Relaxed structures: amorphous Si62Mg29P9 oxide

A learned potential made each cell by melting and quenching, and DFT then relaxed it at 0 K.

A cell of the glass, with its volume free (Mg10O64P4Si22), relaxed in r2SCAN+rVV10:
100
Lattice="10.9804 0 0 0 10.9804 0 0 0 10.9804" pbc="T T T"
O 8.755 5.725 0.018
O 9.289 1.034 0.176
O 2.61 2.993 0.194
O 3.993 6.514 0.328
Si 10.891 8.091 0.293
O 10.548 9.654 0.255
Si 10.711 0.243 0.383
O 6.039 4.578 0.351
O 6.118 10.936 0.409
O 1.458 7.744 0.505
O 0.04 3.633 0.621
O 2.698 10.779 0.64
Si 2.335 6.372 0.94
O 9.944 7.509 1.443
Si 8.813 6.355 1.512
O 0.04 0.74 1.871
Mg 5.653 5.672 1.948
O 7.344 6.781 1.928
O 1.955 5.115 2
P 3.236 10.817 2.042
Mg 3.103 3.154 2.117
Mg 8.692 1.57 2.225
Mg 6.011 0.188 2.311
O 4.105 1.054 2.297
O 2.766 7.287 2.443
O 4.122 9.56 2.356
O 6.763 1.996 2.469
Mg 0.224 3.861 2.561
O 4.773 3.963 2.64
O 9.412 5.319 2.611
O 8.627 10.794 2.902
O 1.551 2.408 3.103
O 2.084 10.751 3.083
Si 0.922 0.953 3.238
O 5.179 7.187 3.197
Si 3.902 8.127 3.2
O 9.483 2.949 3.277
Si 5.983 3.128 3.316
Mg 6.924 7.902 3.437
O 7.097 4.343 3.531
Mg 1.523 6.236 3.571
Si 8.712 4.291 3.698
O 6.521 9.881 3.74
P 8.074 10.041 4.111
O 0.702 7.766 4.242
O 8.547 8.587 4.171
O 0.564 4.826 4.431
O 0.051 0.596 4.56
O 5.464 2.504 4.714
O 3.536 8.516 4.728
O 9.025 4.811 5.198
O 8.269 10.782 5.416
Si 10.573 4.976 5.697
Si 0.317 7.841 5.75
O 1.898 10.378 5.782
Si 0.299 10.695 5.901
Si 2.817 9.079 6.046
O 10.556 9.251 6.112
Si 5.43 2.328 6.317
O 10.683 6.475 6.417
O 4.123 1.376 6.677
O 1.803 7.911 6.65
O 10.866 3.8 6.784
O 5.094 3.861 6.9
O 6.68 1.643 6.964
O 3.895 9.67 7.108
Mg 7.359 10.827 7.104
O 0.127 0.529 7.323
O 6.139 6.357 7.37
Si 3.912 0.187 7.733
O 6.779 9.066 7.724
Si 5.574 4.954 7.945
Si 6.716 7.618 8.308
Si 10.592 3.654 8.36
O 2.514 0.563 8.533
Si 0.957 10.948 8.62
O 9.611 2.393 8.741
Mg 1.38 7.605 8.734
O 9.818 5.015 8.754
O 8.157 7.095 8.821
O 0.907 9.414 8.801
O 6.694 4.232 8.936
O 4.961 0.176 8.967
O 4.388 5.371 9.037
O 1.013 3.482 9.132
O 3.242 7.583 9.143
O 7.551 0.776 9.273
Si 9.279 6.261 9.581
O 5.69 7.421 9.678
P 4.291 6.759 9.778
O 10.54 7.311 9.835
Si 8.662 1.815 9.871
Si 6.06 0.693 10.025
O 0.623 0.749 10.073
O 5.59 2.336 10.186
P 6.493 3.6 10.346
Mg 2.66 1.28 10.39
O 1.795 5.5 10.547
O 7.895 3.021 10.682
Si 1.327 3.92 10.71

A cell of the glass, with its volume free (Mg11O62P2Si23), relaxed in r2SCAN+rVV10:
98
Lattice="10.9103 0 0 0 10.9103 0 0 0 10.9103" pbc="T T T"
O 0.943 5.396 0.042
O 6.589 5.598 0.048
O 0.47 0.418 0.127
O 3.886 8.017 0.382
Si 4.162 9.643 0.408
O 3.641 5.363 0.723
O 7.702 7.774 0.745
Si 10.157 10.669 0.877
O 2.162 3.242 0.962
Si 6.75 1.85 1.09
Mg 10.205 5.302 1.196
O 5.454 2.704 1.261
Mg 5.555 4.576 1.38
Si 3.767 6.829 1.429
O 10.419 9.194 1.473
O 8.051 2.694 1.652
O 10.559 3.317 1.824
O 6.761 0.394 1.919
O 4.422 10.027 1.991
O 9.746 0.744 2.072
Si 1.277 3.268 2.338
O 5.143 6.609 2.333
Si 9.415 2.283 2.389
O 8.701 5.537 2.607
O 2.673 7.102 2.554
Mg 8.26 7.647 2.623
O 0.139 7.054 2.678
Si 5.802 10.316 2.75
O 1.377 4.82 2.877
Si 10.774 8.663 2.967
O 6.454 8.793 2.962
Si 1.472 6.34 3.305
O 1.434 2.24 3.491
O 6.324 4.357 3.486
Si 5.739 7.454 3.606
O 1.137 9.384 3.628
Si 7.72 5.196 3.819
O 9.406 8.667 3.823
O 9.219 2.39 3.989
O 7.103 6.725 4.084
O 5.631 10.743 4.297
O 4.011 3.241 4.494
O 10.561 0.25 4.685
Si 5.532 3.459 4.696
O 6.517 2.174 4.824
O 4.744 7.63 4.821
O 1.568 6.565 4.886
Si 0.993 10.284 5.018
Si 9.491 1.323 5.17
Mg 2.354 2.434 5.202
O 8.283 4.698 5.245
O 2.291 0.239 5.35
O 8.156 0.324 5.449
Si 6.523 0.677 5.412
Mg 9.321 9.22 5.743
O 5.855 4.252 6.138
O 0.376 9.296 6.151
O 1.849 4.23 6.271
Si 1.896 5.812 6.29
Mg 3.872 10.487 6.261
Si 4.335 7.454 6.418
O 10.058 2.02 6.492
Si 7.422 4.414 6.619
O 3.568 6.017 6.622
O 5.695 0.353 6.718
O 3.305 8.632 6.698
O 8.209 8.192 6.856
O 3.101 2.172 7.134
O 5.668 7.507 7.325
O 7.946 3.114 7.402
O 1.157 6.564 7.52
Mg 3.456 4.067 7.566
O 7.529 5.677 7.583
Mg 1.465 8.552 7.579
Si 7.25 7.261 7.661
Si 9.509 2.767 7.849
O 3.63 10.825 8.17
O 10.325 3.997 8.327
P 3.292 1.39 8.436
O 7.463 10.538 8.748
Mg 5.594 0.281 8.772
Mg 0.659 5.245 8.928
O 9.391 1.589 8.983
O 1.069 9.594 9.098
O 1.941 1.33 9.213
O 4.474 1.983 9.171
O 2.608 4.413 9.312
O 7.392 7.446 9.344
Si 8.273 0.669 9.636
Si 1.577 10.79 9.976
Mg 7.268 9.234 10.292
O 7.144 1.525 10.443
O 5.452 9.932 10.416
O 9.085 5.954 10.608
P 7.71 6.554 10.675
O 8.892 10.509 10.763
Si 2.334 4.544 10.891
O 2.858 10.434 10.901

A cell of the glass, with its volume free (Mg10O64P4Si22), relaxed in r2SCAN+rVV10:
100
Lattice="10.8858 0 0 0 10.8858 0 0 0 10.8858" pbc="T T T"
O 7.487 0.111 0.373
Si 4.024 5.783 0.367
O 1.589 9.809 0.636
O 3.816 4.204 0.708
Si 6.407 9.758 0.658
Si 4.498 2.741 0.92
Mg 10.778 8.919 1.214
Mg 1.839 3.344 1.42
O 3.277 1.893 1.512
O 10.323 6.908 1.456
O 5.141 10.254 1.548
O 7.028 8.614 1.58
Mg 8.65 1.138 1.724
Mg 3.255 10.785 1.689
O 5.805 2.938 1.835
O 3.749 6.462 1.835
O 9.923 10.588 2.196
O 0.551 2.371 2.448
O 1.427 5.108 2.375
Si 2.819 5.648 2.909
Mg 10.516 5.678 2.925
Mg 5.894 9.104 3.131
O 7.427 1.583 3.24
Si 6.299 2.732 3.369
O 0.333 8.965 3.448
O 3.611 4.342 3.501
O 9.475 4.175 3.641
P 10.407 10.253 3.621
O 3.112 10.386 3.569
Si 0.935 2.006 3.933
O 6.803 4.172 3.957
O 0.469 0.463 4.205
O 2.635 6.7 4.16
O 2.473 2.106 4.406
O 5.056 2.383 4.391
O 5.353 6.296 4.388
Si 3.644 3.168 4.636
O 9.286 10.135 4.602
O 4.395 8.493 4.745
O 8.016 6.341 4.833
O 6.608 9.883 4.762
Mg 7.976 0.625 4.902
Si 6.632 5.449 4.894
O 10.452 6.555 4.853
P 9.641 3.496 4.978
Si 4.013 6.953 5.032
Si 3.458 9.858 4.984
O 0.238 3.019 5.068
Mg 0.697 8.093 5.163
O 8.75 2.383 5.391
P 9.273 6.21 5.781
O 2.249 9.201 5.915
O 4.414 10.656 6.034
O 3.41 3.894 6.073
O 9.439 4.655 6.096
Si 5.966 10.17 6.195
O 6.414 5.263 6.47
O 3.597 6.456 6.493
O 6.963 0.545 6.626
O 0.024 8.91 6.895
O 1.359 0.46 7.018
O 9.125 6.962 7.043
Si 3.296 5.028 7.248
Si 1.342 9.742 7.221
O 6.138 2.91 7.289
O 6.189 9.084 7.416
Si 6.04 4.421 7.787
Si 6.535 1.488 7.883
O 0.256 2.706 8.09
O 1.931 5.078 8.102
Si 1.365 1.609 8.166
O 4.531 4.76 8.263
Mg 9.534 8.653 8.322
O 5.217 0.69 8.369
O 2.94 2.028 8.434
O 1.821 9.403 8.74
O 4.388 7.922 8.78
P 5.742 8.454 8.794
O 7.582 1.694 9.049
O 7.002 4.767 9.024
O 6.906 7.397 8.988
O 8.935 10.375 8.964
Si 4.073 1.281 9.324
O 1.002 0.809 9.627
Si 1.497 5.184 9.696
O 0.031 5.88 9.846
Si 8.427 0.609 9.938
O 6.026 9.451 9.947
Mg 10.712 2.605 9.963
Si 6.962 6.075 9.98
Si 1.882 10.366 10.056
O 3.417 0.065 10.18
O 9.976 8.265 10.236
O 4.903 2.248 10.32
O 2.727 6.085 10.33
O 1.291 3.781 10.493
O 8.379 6.089 10.733
O 9.38 1.589 10.842
O 5.567 6.07 10.831
Si 9.89 6.76 10.787

A cell of the glass, with its volume free (Mg11O65P4Si22), relaxed in r2SCAN+rVV10:
102
Lattice="11.0681 0 0 0 11.0681 0 0 0 11.0681" pbc="T T T"
O 10.044 5.07 0.06
O 5.35 5.379 0.121
Si 5.92 3.822 0.154
O 4.804 0.206 0.307
Si 0.459 4.436 0.336
Mg 3.45 1.582 0.524
O 10.414 0.48 0.588
O 0.519 2.853 0.639
Si 2.263 8.007 0.616
O 7.198 1.031 0.724
P 6.25 10.915 0.768
O 4.796 2.945 0.851
O 7.288 3.932 1.021
O 9.573 7.46 1.076
O 5.961 7.525 1.234
O 0.946 8.638 1.323
Mg 8.938 1.068 1.514
O 3.244 7.296 1.602
O 1.013 5.122 1.719
Si 10.697 8.101 2.041
Mg 4.667 6.164 2.154
O 2.837 1.809 2.343
O 6.209 10.428 2.253
O 9.22 2.925 2.45
Si 7.691 3.591 2.534
Mg 6.453 8.537 2.743
O 10.085 9.46 2.699
Mg 4.703 2.592 2.84
O 6.685 2.582 3.225
O 4.255 4.521 3.219
Si 0.718 5.603 3.241
O 11.062 7.043 3.218
O 7.88 5.029 3.287
O 8.696 0.328 3.354
O 0.365 1.914 3.533
Si 1.99 1.781 3.693
O 6.101 6.748 3.686
Si 10.243 2.984 3.768
P 9.109 9.963 3.774
Mg 6.733 0.719 3.917
O 7.907 9.058 3.866
O 10.787 4.516 3.971
O 4.835 0.983 4.143
O 2.052 5.649 4.155
Si 3.202 4.53 4.44
P 7.218 5.958 4.366
O 2.322 0.437 4.599
O 2.506 3.066 4.583
O 8.308 6.709 5.028
O 9.365 2.722 5.078
O 9.737 10.039 5.142
Si 3.843 0.294 5.161
O 6.591 4.913 5.345
O 4.289 9.755 5.505
Mg 9.301 0.861 5.735
O 7.282 0.5 5.844
O 3.982 4.843 5.841
O 6.362 8.383 6.028
Mg 8.472 8.425 6.101
Mg 9.896 4.278 6.284
Si 5.455 4.716 6.487
O 3.988 0.955 6.624
P 5.185 9.077 6.584
O 0.145 3.304 7.139
O 5.76 3.289 7.15
O 10.135 8.165 7.14
O 10.544 0.693 7.179
O 9.36 5.648 7.429
O 4.24 8.139 7.409
Si 7.117 11.034 7.362
O 5.638 5.875 7.607
O 5.657 10.147 7.626
O 8.298 10.024 7.67
Si 0.263 1.928 7.87
O 1.858 1.571 8.003
Si 10.289 6.805 7.978
Mg 10.287 9.945 7.976
Si 3.331 1.063 8.073
O 0.813 6.341 8.071
O 6.835 1.21 8.376
Si 4.614 6.832 8.374
Si 5.845 2.472 8.544
O 3.306 6.021 8.76
O 3.312 10.684 8.885
O 4.327 1.998 8.961
O 0.695 9.892 9.221
Si 1.768 6.03 9.31
O 10.838 1.93 9.433
O 9.943 7.207 9.545
O 6.345 3.436 9.717
O 5.36 7.535 9.67
Si 2.005 10.356 9.898
Mg 4.829 9.695 10.008
O 1.437 4.653 10.119
O 1.67 7.133 10.467
O 7.715 6.408 10.584
O 1.83 0.738 10.736
Si 9.32 6.515 10.834
O 2.904 9.309 10.839
Si 0.283 1.456 10.876
Si 6.198 6.785 10.937
O 6.61 9.798 10.858

A cell of the glass, with its volume free (Mg11O64P2Si24), relaxed in r2SCAN+rVV10:
101
Lattice="10.9731 0 0 0 10.9731 0 0 0 10.9731" pbc="T T T"
O 3.442 5.984 0.024
O 9.508 10.728 0.015
Si 1.768 2.301 0.238
O 0.814 0.955 0.549
O 5.537 10.709 0.47
Si 4.156 9.828 0.787
Mg 10.299 4.432 0.868
O 0.424 6.066 0.987
O 6.759 4.471 1.102
O 8.031 8.855 1.216
O 4.419 8.408 1.346
O 2.408 2.349 1.804
Mg 3.498 6.852 1.879
O 3.567 10.9 1.872
O 9.049 3.602 1.97
Si 7.482 3.468 2.22
O 6.806 2.053 2.276
Si 0.371 6.946 2.327
Mg 5.823 0.529 2.369
O 10.217 8.129 2.366
Si 2.588 0.977 2.597
O 1.801 7.609 2.625
Si 8.624 8.242 2.6
O 8.025 6.743 2.876
O 1.296 0.199 3.213
O 6.985 4.31 3.579
O 10.898 5.928 3.563
O 3.943 6.755 3.858
O 8.314 9.133 3.919
O 5.992 10.402 3.874
O 3.544 1.274 3.956
Si 7.518 5.731 4.03
Mg 2.567 8.111 4.326
Si 0.688 0.059 4.703
O 10.298 0.914 4.686
Si 7.175 9.921 4.799
O 6.362 6.485 4.904
O 3.372 9.823 4.858
O 8.722 5.421 5.123
Si 10.314 5.861 5.054
P 3.352 0.331 5.182
Si 4.73 6.42 5.196
O 0.426 9.541 5.2
O 7.955 0.358 5.359
O 8.883 2.713 5.564
O 1.894 0.691 5.683
P 9.139 1.262 5.675
O 10.216 7.315 5.762
O 0.214 4.798 5.896
O 4.083 5.099 5.966
O 1.8 7.545 6.073
O 6.678 9.153 6.14
O 4.409 0.559 6.216
Si 0.398 8.315 6.302
O 4.59 7.478 6.433
Mg 4.697 9.425 6.583
Mg 8.065 4.054 6.76
Mg 6.833 7.205 6.889
O 9.69 0.785 7.058
O 6.424 5.041 7.078
Mg 5.7 1.531 7.286
Si 4.921 4.515 7.322
Mg 2.746 6.357 7.317
O 0.382 2.732 7.545
Si 0.3 4.354 7.464
O 4.589 3.003 7.556
O 7.421 2.241 7.66
O 0.049 8.809 7.789
O 3.193 9.767 7.903
O 9.727 4.716 8.036
O 8.248 6.83 8.097
O 1.547 5.033 8.177
Si 10.451 1.622 8.264
O 4.222 5.482 8.511
O 5.341 0.24 8.761
Mg 3.376 0.584 8.939
O 0.338 0.523 9.041
Si 9.297 6.082 8.982
Si 7.784 2.407 9.212
O 1.93 7.713 9.171
Si 3.144 8.806 9.184
O 9.409 2.28 9.313
O 10.833 6.569 9.312
O 4.481 7.887 9.332
Si 0.173 8.226 9.343
O 7.191 3.853 9.56
O 7.325 9.744 9.821
Si 4.561 6.339 9.883
O 9.528 8.368 9.931
Si 6.318 0.015 10.013
O 2.851 1.938 10.125
Mg 1.545 5.504 10.248
O 7.159 1.363 10.259
O 6.115 6.157 10.263
O 0.718 9.396 10.413
O 3.265 9.93 10.396
O 8.761 5.55 10.49
Si 0.088 10.881 10.553
Si 7.189 5.026 10.659
Si 8.608 9.379 10.749
O 0.906 3.643 10.933

A cell of the glass, with its volume free (Mg10O64P4Si22), relaxed in r2SCAN+rVV10:
100
Lattice="11.0195 0 0 0 11.0195 0 0 0 11.0195" pbc="T T T"
Si 0.415 8.247 0.009
Si 5.664 8.681 0.109
O 1.619 9.301 0.246
Si 0.751 2.363 0.708
Mg 7.892 0.305 0.834
O 7.253 2.067 1.009
Si 5.827 2.693 1.044
O 6.675 9.732 1.003
O 0.19 0.952 1.264
O 10.859 3.544 1.337
O 5.874 7.559 1.278
Si 3.227 1.204 1.438
O 2.288 2.574 1.372
Mg 2.804 4.83 1.523
O 0.065 7.738 1.497
O 4.745 1.625 1.647
O 8.514 7.785 1.786
O 9.149 10.344 1.928
O 5.686 3.991 2.035
Si 7.085 8.438 2.016
Si 10.32 0.235 2.441
Si 9.878 7.264 2.439
O 2.793 0.16 2.541
O 1.241 5.433 2.489
O 9.693 5.661 2.486
Si 10.917 4.598 2.587
O 9.559 1.514 3.152
O 3.559 5.738 3.332
O 6.919 5.943 3.259
Si 6.486 4.387 3.376
O 0.399 10.509 3.376
O 6.881 8.538 3.621
O 2.452 8.723 3.56
Si 1.988 10.217 3.582
O 7.728 3.422 3.678
Mg 1.873 6.889 3.686
O 10.381 7.731 3.967
Si 8.409 2.032 4.125
O 10.787 3.902 4.052
O 7.229 0.926 4.395
Si 6.741 7.106 4.377
O 5.445 4.42 4.659
Si 4.361 5.664 4.69
O 5.196 7.105 4.911
O 0.823 1.722 5.004
O 2.465 10.928 5.058
Si 10.784 2.934 5.318
O 9.138 9.442 5.283
P 10.3 8.486 5.357
O 9.266 2.312 5.507
O 1.482 6.422 5.509
O 7.756 6.698 5.523
O 3.165 2.348 5.613
O 5.354 10.749 5.571
P 2.134 1.285 5.742
P 6.404 0.772 5.758
O 0.536 9.154 5.813
Mg 4.74 8.882 6.015
O 5.948 2.174 6.151
O 3.74 5.423 6.189
O 10 7.414 6.47
Mg 4.481 3.43 6.638
Si 2.521 6.555 6.691
O 7.489 0.524 6.832
O 0.207 3.513 6.757
Si 8.688 6.501 6.813
O 3.097 8.1 6.805
Mg 9.065 10.512 6.851
O 9.162 4.994 6.987
O 6.204 8.615 7.131
O 1.801 0.858 7.161
Mg 1.852 9.693 7.162
Mg 7.369 2.369 7.793
Si 10.174 4.089 7.883
O 5.849 3.812 8.238
O 2.186 5.946 8.154
O 7.952 6.92 8.172
Si 7.113 8.311 8.347
O 10.413 10.806 8.297
O 9.222 2.885 8.416
O 8.339 9.415 8.459
O 3.819 2.524 8.632
O 2.536 10.216 8.932
Mg 2.346 1.305 9.036
O 0 4.827 9.034
O 6.146 1.567 9.198
P 5.231 2.773 9.196
Mg 10.16 1.526 9.367
Si 9.482 10.068 9.433
Si 1.377 5.626 9.531
O 6.383 8.269 9.783
O 0.847 7.091 10.029
O 0.816 2.146 10.122
O 8.913 0.309 10.239
O 10.154 8.951 10.35
Si 2.84 9.974 10.469
O 5.125 3.303 10.677
O 2.211 4.941 10.695
O 4.189 9.195 10.889
O 3.031 0.527 10.971
